Relaxed point defects in Cu2MgSiTeSe3 (Cm)

Each is one defect in a periodic cell, named by the atoms that it adds and removes. Nearby atoms may have rearranged, and its site needn't be the most stable one. Unless it was free, the lattice is the bulk crystal's, which may come from another functional.

One Se vacancy (Cu12Mg6Se17Si6Te6, charge +2), relaxed in r2SCAN:
47
Lattice="4.0252 -8.1807 -5.5381 4.1959 -8.1807 5.5482 -8.2211 -8.1807 -0.01" pbc="T T T"
Se 1.934 -10.024 -4.277
Se -2.016 -14.055 -4.244
Mg -2.949 -16.384 -3.812
Mg 2.183 -12.232 -2.927
Si 1.896 -8.175 -2.866
Si -2.14 -12.239 -2.826
Se -3.987 -12.318 -1.474
Se 0.054 -8.167 -1.489
Te -0.107 -20.401 -1.409
Te 3.877 -16.343 -1.391
Se 4.254 -12.245 -1.437
Te -4.233 -8.182 -1.428
Te 3.933 -8.177 -1.424
Te -0.113 -12.158 -1.311
Te -0.133 -4.19 -1.295
Cu -4.154 -10.349 -0.156
Cu 4.137 -18.504 -0.078
Cu 4.171 -14.177 -0.05
Cu -4.138 -6.026 -0.144
Cu -4.193 -14.229 -0.041
Cu 4.029 -10.304 -0.043
Cu 0.097 -22.498 0.062
Cu 0.004 -2.032 0.052
Cu -0.101 -9.922 0.219
Cu -0.106 -6.418 0.232
Cu -0.068 -13.954 0.425
Cu -0.093 -18.724 0.456
Se -2.141 -14.571 1.244
Se 6.183 -14.53 1.239
Se -6.099 -10.532 1.215
Se 2.106 -18.603 1.265
Se -2.185 -18.227 1.309
Se 2.123 -14.087 1.262
Se 2.082 -10.371 1.35
Se -2.255 -10.078 1.311
Se -2.247 -6.299 1.335
Se 2.056 -6.034 1.351
Si -1.096 -8.194 1.828
Mg 2.193 -16.348 2.524
Mg -1.821 -12.342 2.547
Mg -1.904 -20.485 2.589
Si -2.071 -16.381 2.696
Si 2.085 -12.268 2.704
Si 2.033 -4.128 2.688
Mg 2.29 -8.203 2.816
Se 0.234 -12.261 4.064
Se -3.807 -16.368 4.25

One Se vacancy (Cu12Mg6Se17Si6Te6, charge -2), loosely relaxed in r2SCAN:
47
Lattice="4.0252 -8.1807 -5.5381 4.1959 -8.1807 5.5482 -8.2211 -8.1807 -0.01" pbc="T T T"
Se 1.951 -10.07 -4.285
Se -2.078 -14.281 -4.159
Mg 2.098 -12.351 -2.983
Si -2.144 -12.36 -2.895
Si 1.974 -8.201 -2.899
Mg -1.103 -16.343 -2.259
Te 3.668 -16.366 -1.473
Se -4.008 -12.313 -1.499
Se 4.21 -12.266 -1.452
Se 0.1 -8.266 -1.536
Te 4.058 -8.174 -1.476
Te -4.308 -8.189 -1.393
Te -0.137 -4.045 -1.401
Te -0.178 -20.165 -1.266
Te -0.162 -12.606 -1.335
Cu -0.099 -17.608 -0.051
Cu 4.064 -14.27 -0.058
Cu 0.058 -10.305 -0.146
Cu 0.109 -6.269 -0.137
Cu 0.078 -22.425 0.04
Cu 4.077 -18.45 -0.031
Cu -0.074 -15.153 0.001
Cu -4.124 -14.258 -0.03
Cu -4.117 -10.379 -0.019
Cu 4.091 -10.274 -0.021
Cu -4.097 -6.017 -0.01
Cu 0.073 -1.909 0.073
Se -1.995 -10.098 1.12
Se -1.951 -6.293 1.101
Se 2.009 -18.678 1.238
Se 6.143 -14.531 1.217
Se 1.983 -14.104 1.226
Se -2.139 -18.178 1.346
Se 2.048 -10.373 1.269
Se 2.077 -5.899 1.312
Se -2.126 -14.476 1.358
Se -6.095 -10.284 1.39
Mg 2.115 -16.393 2.443
Mg -1.897 -20.469 2.535
Si -2.49 -8.173 2.479
Mg -1.955 -12.198 2.602
Si 2.009 -12.25 2.644
Si -2.192 -16.329 2.73
Mg 2.052 -8.144 2.677
Si 2.037 -4.009 2.687
Se 0.188 -12.254 4.072
Se -4.001 -16.289 4.167

One Se vacancy (Cu12Mg6Se17Si6Te6, charge +1, atomic moments summing to 0.7 μB), relaxed in r2SCAN:
47
Lattice="4.0252 -8.1807 -5.5381 4.1959 -8.1807 5.5482 -8.2211 -8.1807 -0.01" pbc="T T T"
Se -2.027 -14.064 -4.274
Se 1.955 -10.043 -4.265
Mg -2.98 -16.381 -3.829
Mg 2.187 -12.283 -2.946
Si 1.886 -8.179 -2.873
Si -2.147 -12.272 -2.823
Se -3.994 -12.325 -1.466
Se 0.057 -8.174 -1.51
Te -0.102 -20.399 -1.408
Se 4.253 -12.246 -1.427
Te -4.238 -8.185 -1.431
Te 3.928 -8.174 -1.422
Te 3.763 -16.352 -1.324
Te -0.113 -12.186 -1.333
Te -0.118 -4.173 -1.314
Cu 4.152 -18.512 -0.052
Cu -4.122 -10.345 -0.143
Cu -4.101 -6.033 -0.138
Cu 0.082 -22.508 0.045
Cu -4.206 -14.232 -0.023
Cu 4.176 -14.189 -0.047
Cu 4.028 -10.302 -0.038
Cu 0.007 -2.02 0.044
Cu -0.078 -9.979 0.191
Cu -0.085 -6.371 0.205
Cu -0.066 -13.951 0.428
Cu -0.084 -18.74 0.465
Se 6.191 -14.522 1.246
Se -6.096 -10.523 1.21
Se 2.11 -18.625 1.286
Se -2.177 -18.214 1.3
Se -2.142 -14.554 1.255
Se 2.126 -14.065 1.274
Se -2.248 -10.072 1.322
Se -2.238 -6.302 1.345
Se 2.081 -10.365 1.361
Se 2.054 -6.022 1.383
Si -0.93 -8.19 1.745
Mg 2.201 -16.347 2.51
Mg -1.815 -12.289 2.521
Mg -1.898 -20.474 2.581
Si -2.085 -16.371 2.696
Si 2.079 -12.25 2.715
Si 2.035 -4.11 2.696
Mg 2.158 -8.201 2.873
Se 0.226 -12.259 4.071
Se -3.844 -16.366 4.226

One Se vacancy (Cu12Mg6Se17Si6Te6, charge -1, atomic moments summing to 0.6 μB), loosely relaxed in r2SCAN:
47
Lattice="4.0252 -8.1807 -5.5381 4.1959 -8.1807 5.5482 -8.2211 -8.1807 -0.01" pbc="T T T"
Se 1.967 -10.069 -4.28
Se -2.095 -14.246 -4.173
Mg 2.104 -12.334 -2.956
Si 1.548 -16.373 -2.897
Si -2.183 -12.33 -2.888
Si 1.982 -8.2 -2.899
Mg -1.347 -16.349 -2.455
Se -4.029 -12.296 -1.485
Se 0.147 -8.263 -1.478
Te 3.706 -16.38 -1.417
Se 4.225 -12.266 -1.436
Te -4.293 -8.182 -1.388
Te 4.041 -8.165 -1.437
Te -0.139 -4.076 -1.4
Te -0.149 -20.188 -1.306
Te -0.19 -12.549 -1.329
Cu -0.121 -17.654 -0.228
Cu -0.09 -15.063 -0.194
Cu 0.034 -10.28 -0.064
Cu 0.062 -6.266 -0.062
Cu 0.071 -22.437 0.031
Cu 4.096 -18.481 -0.006
Cu 4.077 -14.259 -0.041
Cu -4.123 -14.231 -0.007
Cu -4.127 -10.358 -0.01
Cu 4.102 -10.284 -0.007
Cu -4.097 -6.021 0.008
Cu 0.057 -1.912 0.031
Se 2.018 -18.647 1.246
Se 6.156 -14.535 1.217
Se 1.992 -14.143 1.227
Se -2.042 -10.064 1.186
Se -2.008 -6.329 1.204
Se -2.067 -18.159 1.276
Se -2.058 -14.513 1.279
Se 2.064 -10.406 1.286
Se 2.075 -5.896 1.325
Se -6.121 -10.284 1.367
Mg -1.898 -20.46 2.513
Mg 2.2 -16.394 2.54
Mg -1.916 -12.233 2.558
Si -2.146 -16.333 2.702
Si 2.005 -12.285 2.655
Mg 2.076 -8.159 2.667
Si 2.034 -4.006 2.688
Se -3.964 -16.288 4.129
Se 0.189 -12.271 4.082

One Te vacancy (Cu12Mg6Se18Si6Te5, charge +2), relaxed in r2SCAN:
47
Lattice="4.0252 -8.1807 -5.5381 4.1959 -8.1807 5.5482 -8.2211 -8.1807 -0.01" pbc="T T T"
Se -2.241 -14.085 -4.267
Se 2.006 -10.043 -4.286
Mg -1.222 -16.354 -3.65
Si 1.478 -8.171 -3.192
Si -2.205 -12.261 -2.856
Mg 2.064 -12.325 -2.941
Se 0.128 -16.37 -1.486
Se -4.058 -12.314 -1.472
Se 4.179 -12.228 -1.46
Te -0.193 -20.411 -1.366
Te -0.194 -12.302 -1.371
Se 0.164 -8.199 -1.374
Te -0.179 -4.093 -1.397
Te 3.982 -16.34 -1.346
Te -4.341 -8.212 -1.317
Cu -0.002 -22.589 -0.098
Cu -0.005 -1.941 -0.086
Cu 4.098 -18.51 0.009
Cu 0.06 -18.271 -0.003
Cu 0.058 -14.45 -0.026
Cu 4.061 -14.138 0.003
Cu -0.055 -10.18 -0.009
Cu 0 -6.203 -0.01
Cu -4.169 -10.397 0.05
Cu -4.155 -6.067 0.069
Cu -4.031 -13.815 0.345
Cu 4.165 -10.72 0.355
Se -2.032 -18.143 1.214
Se 6.189 -14.494 1.221
Se 2.063 -18.568 1.316
Se -1.996 -14.508 1.25
Se 2.041 -14.153 1.321
Se -6.261 -10.44 1.273
Se 2.008 -10.441 1.265
Se -2.076 -10.038 1.287
Se -2.045 -6.365 1.257
Se 2.039 -5.951 1.279
Mg -1.942 -20.379 2.551
Mg -1.902 -12.285 2.614
Mg 2.198 -8.2 2.576
Mg 2.169 -16.363 2.69
Si -2.14 -16.339 2.667
Si 1.977 -12.283 2.693
Si -2.042 -8.191 2.703
Si 1.999 -4.086 2.687
Se -3.948 -16.362 4.069
Se 0.184 -12.297 4.15

One Te vacancy (Cu12Mg6Se18Si6Te5, charge -2), loosely relaxed in r2SCAN:
47
Lattice="4.0252 -8.1807 -5.5381 4.1959 -8.1807 5.5482 -8.2211 -8.1807 -0.01" pbc="T T T"
Se 1.98 -10.053 -4.251
Se -2.295 -14.353 -3.985
Mg 2.112 -12.285 -2.958
Si -2.232 -12.357 -2.812
Si 2.343 -8.177 -2.84
Mg -2.972 -16.546 -2.506
Se 0.311 -8.078 -1.587
Se -0.019 -16.432 -1.536
Se 4.272 -12.211 -1.452
Te -0.315 -4.036 -1.536
Te -0.089 -20.46 -1.45
Te 3.956 -16.448 -1.386
Se -4.113 -12.332 -1.437
Te -4.221 -8.232 -1.401
Te -0.19 -12.253 -1.335
Cu 4.338 -10.118 -0.212
Cu 0.124 -14.508 -0.112
Cu 0.083 -9.966 -0.131
Cu -0.061 -6.159 -0.14
Cu 0.04 -22.568 -0.005
Cu 4.104 -18.588 0.048
Cu 0.102 -18.316 -0.045
Cu 4.117 -14.239 -0.039
Cu -4.134 -10.361 0.043
Cu -0.019 -2.002 -0.032
Cu -4.027 -13.925 0.324
Cu -4.261 -6.26 0.275
Se 2.294 -9.968 0.827
Se -1.977 -18.182 1.199
Se -1.958 -14.519 1.231
Se 6.196 -14.52 1.208
Se 2.068 -14.204 1.237
Se -1.996 -10.054 1.233
Se 2.004 -5.891 1.234
Se 2.042 -18.682 1.341
Se -6.205 -10.323 1.345
Se -2.047 -6.379 1.297
Mg 6.187 -12.307 2.533
Si 1.65 -12.111 2.531
Mg 2.245 -8.143 2.517
Mg 2.344 -16.366 2.551
Mg -1.702 -12.254 2.634
Si 2.045 -4.052 2.643
Si -2.06 -16.367 2.662
Si -2.15 -8.236 2.684
Se -3.879 -16.364 4.076
Se 0.063 -12.511 4.432

One Te vacancy (Cu12Mg6Se18Si6Te5, charge -3, atomic moments summing to 0.5 μB), relaxed in r2SCAN:
47
Lattice="4.0252 -8.1807 -5.5381 4.1959 -8.1807 5.5482 -8.2211 -8.1807 -0.01" pbc="T T T"
Se 1.963 -10.037 -4.242
Se -2.319 -14.362 -3.984
Mg 2.135 -12.263 -2.963
Si -2.232 -12.365 -2.826
Si 2.302 -8.142 -2.802
Mg -2.924 -16.522 -2.368
Se 0.024 -16.439 -1.551
Se 0.219 -8.106 -1.58
Te -0.099 -20.464 -1.469
Se 4.281 -12.161 -1.468
Te -0.338 -4.038 -1.52
Te 4.013 -16.447 -1.392
Se -4.089 -12.359 -1.416
Te -0.185 -12.265 -1.352
Te -4.208 -8.23 -1.37
Cu 4.379 -9.867 -0.398
Cu 0.107 -14.518 -0.115
Cu 4.098 -14.2 -0.087
Cu 0.111 -9.993 -0.097
Cu -0.091 -6.182 -0.144
Cu 0 -22.561 -0.002
Cu 4.092 -18.593 0.05
Cu 0.051 -18.318 -0.045
Cu -4.115 -10.378 0.046
Cu -0.028 -1.999 -0.018
Cu -4.003 -14.058 0.265
Cu -4.273 -6.26 0.317
Se 2.355 -10.023 0.797
Se 6.146 -14.475 1.207
Se 2.065 -14.186 1.218
Se 2.018 -5.911 1.202
Se 2.015 -18.681 1.334
Se -2 -18.21 1.257
Se -1.94 -14.534 1.271
Se -6.187 -10.327 1.315
Se -1.97 -10.072 1.255
Se -2.045 -6.381 1.321
Mg 2.298 -16.35 2.53
Si 1.64 -12.069 2.498
Mg 2.275 -8.178 2.459
Mg 6.188 -12.306 2.582
Si 2.033 -4.05 2.609
Si -2.042 -16.396 2.686
Mg -1.695 -12.272 2.664
Si -2.099 -8.245 2.706
Se -3.888 -16.365 4.076
Se 0.059 -12.531 4.457

One Cu vacancy (Cu11Mg6Se18Si6Te6, charge -1), loosely relaxed in r2SCAN:
47
Lattice="4.0252 -8.1807 -5.5381 4.1959 -8.1807 5.5482 -8.2211 -8.1807 -0.01" pbc="T T T"
Se -2.209 -14.058 -4.297
Se 1.966 -10.037 -4.265
Mg -1.997 -16.294 -3.011
Mg 2.12 -12.283 -2.972
Si -2.159 -12.274 -2.889
Si 1.914 -8.156 -2.887
Se 0.094 -16.392 -1.462
Se -3.994 -12.263 -1.467
Se 4.2 -12.278 -1.456
Te 3.949 -16.344 -1.387
Te -0.151 -12.267 -1.367
Te -4.278 -8.174 -1.398
Se 0.104 -8.183 -1.436
Te 3.943 -8.178 -1.382
Te -0.152 -4.068 -1.404
Te -0.236 -20.596 -1.304
Cu 0.02 -18.387 -0.08
Cu -0.01 -1.893 -0.05
Cu 4.117 -18.497 -0.006
Cu -0.002 -14.441 -0.014
Cu -4.112 -14.205 -0.014
Cu 4.146 -14.205 0.045
Cu -4.116 -10.319 -0.012
Cu 4.116 -10.331 -0.002
Cu -0.013 -10.122 0.01
Cu 0.001 -6.207 -0.012
Cu -4.165 -6.039 0.033
Se -2.037 -18.232 1.241
Se 6.218 -14.567 1.23
Se 2.064 -18.583 1.271
Se -2.051 -14.525 1.261
Se 2.051 -14.109 1.269
Se -6.176 -10.398 1.255
Se 2.055 -10.405 1.276
Se -2.07 -10.069 1.299
Se -2.067 -6.354 1.251
Se 2.043 -5.912 1.273
Mg -1.883 -20.517 2.518
Mg 2.214 -16.352 2.591
Mg 2.266 -8.161 2.606
Si -2.125 -16.395 2.659
Mg -1.987 -12.31 2.668
Si 2.003 -12.259 2.671
Si -2.102 -8.196 2.666
Si 2.029 -4.055 2.688
Se -3.878 -16.306 4.091
Se 0.189 -12.281 4.1

One Mg vacancy (Cu12Mg5Se18Si6Te6, charge -2), relaxed in r2SCAN:
47
Lattice="4.0252 -8.1807 -5.5381 4.1959 -8.1807 5.5482 -8.2211 -8.1807 -0.01" pbc="T T T"
Se -2.166 -14.164 -4.164
Se 1.943 -10.025 -4.25
Si -2.201 -12.287 -2.93
Mg 2.125 -12.273 -2.943
Si 1.856 -16.359 -2.814
Si 1.977 -8.176 -2.812
Te -4.121 -16.357 -1.572
Se 0.015 -16.359 -1.534
Se 4.232 -12.289 -1.459
Te -0.178 -20.471 -1.383
Te 3.963 -16.365 -1.403
Se -4 -12.254 -1.45
Te -0.185 -12.258 -1.391
Te -4.284 -8.169 -1.358
Se 0.093 -8.181 -1.45
Te -0.164 -4.071 -1.379
Cu 0.003 -18.25 -0.071
Cu 0.005 -14.47 -0.062
Cu -4.131 -14.293 -0.099
Cu 4.112 -10.239 -0.089
Cu 4.098 -18.503 0
Cu 4.107 -14.223 -0.008
Cu -4.178 -10.341 0.041
Cu -0.026 -10.124 0.001
Cu -0.008 -6.233 0.002
Cu 0.04 -22.571 0.051
Cu -4.184 -6.013 0.071
Cu 0.032 -1.96 0.07
Se 2.076 -10.425 1.233
Se 2.067 -5.981 1.249
Se 2.035 -18.573 1.257
Se -2.064 -18.203 1.261
Se -2.062 -14.52 1.251
Se 6.151 -14.519 1.286
Se 2.035 -14.119 1.265
Se -2.072 -10.029 1.293
Se -2.062 -6.334 1.278
Se -6.173 -10.388 1.353
Mg -1.88 -20.454 2.579
Mg 2.189 -16.358 2.59
Mg -1.917 -12.282 2.588
Mg 2.247 -8.198 2.569
Si 2.017 -4.077 2.604
Si -2.093 -16.357 2.672
Si 2.012 -12.264 2.662
Se -3.906 -16.371 4.112
Se 0.193 -12.289 4.097

One Mg vacancy (Cu12Mg5Se18Si6Te6, charge -1, atomic moments summing to 0.8 μB), relaxed in r2SCAN:
47
Lattice="4.0252 -8.1807 -5.5381 4.1959 -8.1807 5.5482 -8.2211 -8.1807 -0.01" pbc="T T T"
Se 1.962 -10.02 -4.251
Se -2.157 -14.175 -4.149
Si -2.197 -12.285 -2.934
Mg 2.119 -12.271 -2.948
Si 1.849 -16.352 -2.822
Si 1.973 -8.163 -2.823
Te -4.113 -16.363 -1.582
Se 0 -16.356 -1.535
Se 4.225 -12.287 -1.455
Te -0.181 -20.468 -1.372
Te 3.947 -16.36 -1.398
Se -4.006 -12.271 -1.449
Te -0.185 -12.265 -1.388
Te -4.285 -8.182 -1.354
Se 0.102 -8.185 -1.442
Te -0.165 -4.088 -1.371
Cu 0.023 -18.239 -0.081
Cu -4.128 -14.299 -0.097
Cu 4.117 -10.242 -0.094
Cu 4.111 -18.499 0.003
Cu 0.003 -14.472 -0.049
Cu 4.115 -14.221 -0.006
Cu -4.187 -10.368 0.045
Cu -0.024 -10.127 0.002
Cu -0.009 -6.25 0.009
Cu 0.037 -1.965 0.04
Cu 0.056 -22.575 0.054
Cu -4.195 -6.023 0.061
Se 2.076 -10.419 1.23
Se 2.069 -5.971 1.25
Se 2.043 -18.569 1.26
Se -2.055 -18.199 1.255
Se -2.062 -14.525 1.251
Se 6.16 -14.508 1.28
Se 2.042 -14.113 1.267
Se -6.181 -10.385 1.338
Se -2.077 -10.028 1.288
Se -2.07 -6.333 1.273
Mg -1.892 -20.443 2.574
Mg 2.194 -16.349 2.595
Mg -1.916 -12.276 2.592
Mg 2.232 -8.192 2.577
Si 2.013 -4.068 2.614
Si -2.097 -16.364 2.673
Si 2.005 -12.254 2.662
Se -3.911 -16.369 4.115
Se 0.192 -12.287 4.107

One Si vacancy (Cu12Mg6Se18Si5Te6, charge -4), loosely relaxed in r2SCAN:
47
Lattice="4.0252 -8.1807 -5.5381 4.1959 -8.1807 5.5482 -8.2211 -8.1807 -0.01" pbc="T T T"
Se -2.103 -14.16 -4.296
Se 2.001 -10.07 -4.205
Mg 2.139 -12.418 -3.056
Si -2.142 -12.303 -2.901
Si 1.924 -8.196 -2.851
Mg -1.8 -16.376 -2.85
Se -4.002 -12.332 -1.511
Se 0.09 -8.176 -1.453
Te -0.164 -20.438 -1.364
Te 3.824 -16.354 -1.426
Se 0.144 -16.341 -1.383
Te -0.138 -12.285 -1.408
Se 4.221 -12.283 -1.427
Te -4.246 -8.201 -1.392
Te 3.979 -8.177 -1.4
Te -0.136 -4.063 -1.437
Cu 0.021 -22.579 0.012
Cu 4.198 -18.392 -0.036
Cu -0.041 -18.228 -0.024
Cu -0.12 -14.463 -0.014
Cu 4.129 -14.315 -0.021
Cu -4.155 -14.231 0.012
Cu -4.021 -10.417 -0.008
Cu 4.09 -10.32 0.002
Cu -0.148 -10.167 0.016
Cu -0.104 -6.169 0.022
Cu -3.993 -5.975 -0.031
Cu 0.01 -1.964 0.025
Se 2.079 -18.656 1.222
Se 2.027 -14.063 1.247
Se -2.089 -18.207 1.304
Se -2.119 -14.487 1.338
Se 6.189 -14.52 1.299
Se -6.14 -10.438 1.263
Se 2.029 -10.37 1.257
Se -2.114 -10.053 1.29
Se -2.073 -6.336 1.267
Se 2.02 -5.96 1.302
Mg -1.883 -20.455 2.545
Mg 2.228 -16.366 2.478
Mg -1.893 -12.16 2.481
Si -2.086 -16.354 2.695
Si 1.999 -12.226 2.651
Si 2.013 -4.097 2.687
Mg 2.082 -8.188 2.796
Se -3.905 -16.373 4.129
Se 0.19 -12.232 4.061

One Si vacancy (Cu12Mg6Se18Si5Te6, charge -3, atomic moments summing to 0.7 μB), loosely relaxed in r2SCAN:
47
Lattice="4.0252 -8.1807 -5.5381 4.1959 -8.1807 5.5482 -8.2211 -8.1807 -0.01" pbc="T T T"
Se -2.102 -14.166 -4.279
Se 1.972 -10.039 -4.271
Mg 2.131 -12.392 -3.096
Si -2.137 -12.313 -2.876
Si 1.912 -8.187 -2.875
Mg -1.733 -16.378 -2.841
Se -4.006 -12.33 -1.506
Se 4.205 -12.267 -1.452
Te -0.165 -20.434 -1.355
Se 0.238 -16.349 -1.354
Te 3.77 -16.341 -1.408
Te -0.117 -12.302 -1.41
Te -4.289 -8.204 -1.359
Se 0.106 -8.184 -1.448
Te 3.985 -8.181 -1.436
Te -0.113 -4.056 -1.436
Cu 4.151 -18.406 -0.05
Cu 0.03 -22.581 0.014
Cu -0.029 -18.222 0.002
Cu -0.102 -14.48 0
Cu 4.098 -14.279 -0.027
Cu -4.15 -14.246 -0.009
Cu -4.006 -10.42 0.012
Cu 4.085 -10.309 -0.006
Cu -0.145 -10.177 0.002
Cu -0.098 -6.166 0.006
Cu -3.987 -5.991 0.009
Cu 0.032 -1.957 0.03
Se 6.161 -14.521 1.248
Se 2.024 -10.383 1.249
Se 2.063 -18.654 1.264
Se -2.095 -18.196 1.289
Se -2.117 -14.496 1.324
Se 2.023 -14.072 1.288
Se -6.124 -10.425 1.274
Se -2.08 -10.06 1.311
Se -2.036 -6.357 1.286
Se 2.025 -5.944 1.282
Mg -1.876 -20.45 2.52
Mg -1.892 -12.185 2.495
Mg 2.195 -16.368 2.554
Si -2.122 -16.353 2.696
Si 2.017 -12.22 2.668
Mg 2.045 -8.179 2.7
Si 2.017 -4.095 2.687
Se -3.957 -16.37 4.11
Se 0.203 -12.249 4.081

One interstitial Se atom (Cu12Mg6Se19Si6Te6, charge -2), loosely relaxed in r2SCAN:
49
Lattice="4.0252 -8.1807 -5.5381 4.1959 -8.1807 5.5482 -8.2211 -8.1807 -0.01" pbc="T T T"
Se -0.304 -12.451 -4.551
Se 1.977 -9.955 -4.149
Se -2.977 -14.101 -3.645
Mg -1.872 -16.346 -3.032
Mg 1.868 -12.363 -2.976
Si -1.956 -12.116 -2.879
Si 2.073 -8.101 -2.863
Mg -5.961 -12.377 -2.774
Mg -1.989 -7.854 -2.607
Te 0.057 -20.43 -1.561
Se 0.209 -16.424 -1.519
Se 4.234 -12.337 -1.53
Se 0.267 -8.109 -1.41
Te -0.218 -4.09 -1.44
Te 4.091 -16.584 -1.335
Se -3.915 -12.099 -1.254
Te 4.051 -8.193 -1.311
Te -4.431 -7.964 -1.199
Te -0.198 -12.283 -1.017
Cu 0.041 -22.579 -0.202
Cu 4.231 -14.324 -0.194
Cu 4.314 -10.411 -0.104
Cu 0.035 -18.355 -0.047
Cu 0.159 -14.608 0.036
Cu -4.055 -14.141 -0.03
Cu 0.132 -6.173 0.012
Cu -0.098 -1.977 -0.006
Cu -4.191 -10.152 0.061
Cu 0.135 -9.992 0.054
Cu -5.443 -6.229 0.203
Cu 3.864 -18.271 0.51
Se -2.002 -14.792 1.142
Se 2.246 -14.205 1.146
Se 2.262 -10.393 1.113
Se 6.172 -14.47 1.234
Se -2.028 -9.925 1.162
Se -1.981 -18.39 1.326
Se -6.245 -10.416 1.283
Se -1.82 -6.455 1.347
Se 2.156 -5.933 1.292
Se 1.76 -18.183 1.668
Mg -1.788 -12.356 1.935
Si 2.049 -12.281 2.415
Mg 2.225 -8.229 2.497
Si -2.099 -16.495 2.666
Si -1.912 -8.238 2.688
Si 2.079 -4.084 2.675
Se 0.161 -12.314 3.488
Se -3.955 -16.432 4.039

One interstitial Se atom (Cu12Mg6Se19Si6Te6, charge -1, atomic moments summing to 0.8 μB), loosely relaxed in r2SCAN:
49
Lattice="4.0252 -8.1807 -5.5381 4.1959 -8.1807 5.5482 -8.2211 -8.1807 -0.01" pbc="T T T"
Se -0.292 -12.476 -4.467
Se 2 -10 -4.174
Se -2.832 -14.23 -3.7
Mg -1.878 -16.466 -2.915
Mg 1.916 -12.371 -2.893
Si 2.027 -8.119 -2.882
Mg -6.013 -12.34 -2.815
Si -1.995 -12.151 -2.837
Te 0.041 -20.441 -1.54
Se 0.217 -16.407 -1.457
Se 4.253 -12.325 -1.519
Se 0.223 -8.119 -1.438
Te -0.211 -4.103 -1.424
Te 4.075 -16.5 -1.313
Se -3.933 -12.101 -1.326
Te 3.994 -8.205 -1.328
Te -4.392 -7.984 -1.272
Te -0.219 -12.249 -0.997
Cu 0.044 -22.581 -0.163
Cu 4.215 -14.268 -0.126
Cu -4.082 -14.141 -0.096
Cu 4.291 -10.406 -0.098
Cu 0.02 -18.365 -0.044
Cu -4.158 -10.156 0.036
Cu 0.106 -6.204 0.024
Cu -5.397 -6.131 0.027
Cu -0.061 -1.992 -0.007
Cu 0.119 -14.562 0.06
Cu 0.126 -9.965 0.08
Cu 3.932 -18.425 0.323
Se -2.041 -14.741 1.144
Se 2.251 -10.361 1.138
Se 6.19 -14.47 1.239
Se 2.2 -14.142 1.173
Se -2.033 -9.925 1.187
Se -1.996 -18.351 1.302
Se -6.207 -10.44 1.267
Se 2.15 -5.948 1.272
Se -1.84 -6.444 1.37
Se 1.824 -18.253 1.562
Mg -1.792 -12.335 2.022
Si 2.054 -12.23 2.462
Mg 2.243 -8.209 2.534
Si -2.107 -16.469 2.65
Si -1.946 -8.231 2.707
Si 2.087 -4.109 2.663
Mg 2.206 -16.075 2.847
Se 0.164 -12.216 3.582
Se -3.933 -16.431 4.068

One interstitial Te atom (Cu12Mg6Se18Si6Te7, charge -2), loosely relaxed in r2SCAN:
49
Lattice="4.0252 -8.1807 -5.5381 4.1959 -8.1807 5.5482 -8.2211 -8.1807 -0.01" pbc="T T T"
Te -0.29 -12.418 -4.837
Se 1.967 -9.925 -4.117
Se -2.999 -14.086 -3.605
Mg -1.828 -16.337 -3.075
Mg 1.966 -12.349 -2.973
Si -1.943 -12.089 -2.884
Si 2.114 -8.077 -2.838
Mg -5.953 -12.392 -2.717
Mg -1.952 -7.786 -2.551
Te 0.103 -20.447 -1.573
Se 0.244 -16.462 -1.535
Se 4.279 -12.331 -1.528
Te -0.26 -4.084 -1.451
Te 4.158 -16.576 -1.379
Se 0.311 -8.089 -1.383
Te -4.109 -16.367 -1.327
Se -3.882 -12.104 -1.213
Te -4.43 -7.979 -1.199
Te -0.155 -12.314 -1.061
Cu 0.011 -22.603 -0.192
Cu 4.284 -14.327 -0.227
Cu 4.386 -10.399 -0.118
Cu 0.085 -18.37 -0.033
Cu 0.22 -14.634 0.002
Cu -4.004 -14.153 0.002
Cu 0.158 -10.021 0.006
Cu 0.131 -6.148 0.018
Cu -0.125 -1.978 0
Cu -4.198 -10.153 0.081
Cu -5.606 -6.344 0.175
Cu 3.843 -18.076 0.567
Se 2.311 -10.395 1.044
Se -1.947 -14.868 1.108
Se 2.308 -14.234 1.11
Se -2.001 -9.907 1.112
Se 6.188 -14.453 1.249
Se -1.94 -18.441 1.337
Se -6.251 -10.426 1.281
Se 2.179 -5.922 1.275
Se -1.802 -6.462 1.373
Se 1.758 -18.108 1.734
Mg -1.916 -12.384 1.757
Si 2.069 -12.288 2.322
Mg 2.273 -8.243 2.435
Si -2.078 -16.536 2.658
Si -6.104 -12.268 2.666
Si -1.873 -8.266 2.682
Se 0.108 -12.335 3.233
Se -3.949 -16.451 4.02

One interstitial Te atom (Cu12Mg6Se18Si6Te7, charge -1, atomic moments summing to 0.7 μB), loosely relaxed in r2SCAN:
49
Lattice="4.0252 -8.1807 -5.5381 4.1959 -8.1807 5.5482 -8.2211 -8.1807 -0.01" pbc="T T T"
Te -0.3 -12.455 -4.783
Se 2.001 -9.964 -4.128
Se -2.917 -14.187 -3.629
Mg -1.834 -16.419 -2.983
Mg 2.014 -12.352 -2.904
Mg -5.975 -12.358 -2.763
Si -1.984 -12.12 -2.84
Si 2.075 -8.087 -2.845
Mg -1.953 -7.802 -2.646
Te 0.092 -20.465 -1.56
Se 0.25 -16.44 -1.486
Se 4.311 -12.339 -1.518
Te -0.227 -4.09 -1.453
Te 4.153 -16.565 -1.39
Se 0.264 -8.101 -1.408
Se -3.891 -12.107 -1.266
Te 4.056 -8.205 -1.318
Te -4.39 -7.989 -1.264
Te -0.164 -12.271 -1.057
Cu -0.008 -22.611 -0.163
Cu 4.275 -14.333 -0.207
Cu 0.061 -18.382 -0.059
Cu 4.367 -10.409 -0.117
Cu 0.173 -14.577 0.014
Cu -4.051 -14.154 -0.047
Cu 0.155 -9.997 0.039
Cu -5.641 -6.323 0.04
Cu 0.088 -6.168 0.015
Cu -0.089 -1.988 -0.016
Cu -4.165 -10.148 0.05
Cu 3.892 -18.077 0.588
Se -1.988 -14.805 1.102
Se 2.281 -14.188 1.092
Se 2.303 -10.369 1.064
Se -2.005 -9.918 1.14
Se -1.949 -18.401 1.308
Se 6.186 -14.459 1.251
Se -6.217 -10.43 1.259
Se 2.151 -5.93 1.257
Se -1.839 -6.447 1.387
Se 1.78 -18.168 1.656
Mg -1.86 -12.363 1.885
Si 2.106 -12.258 2.345
Mg 2.303 -8.219 2.456
Si -2.073 -16.504 2.631
Si -6.094 -12.278 2.644
Si -1.903 -8.262 2.696
Se 0.172 -12.301 3.335
Se -3.915 -16.443 4.038
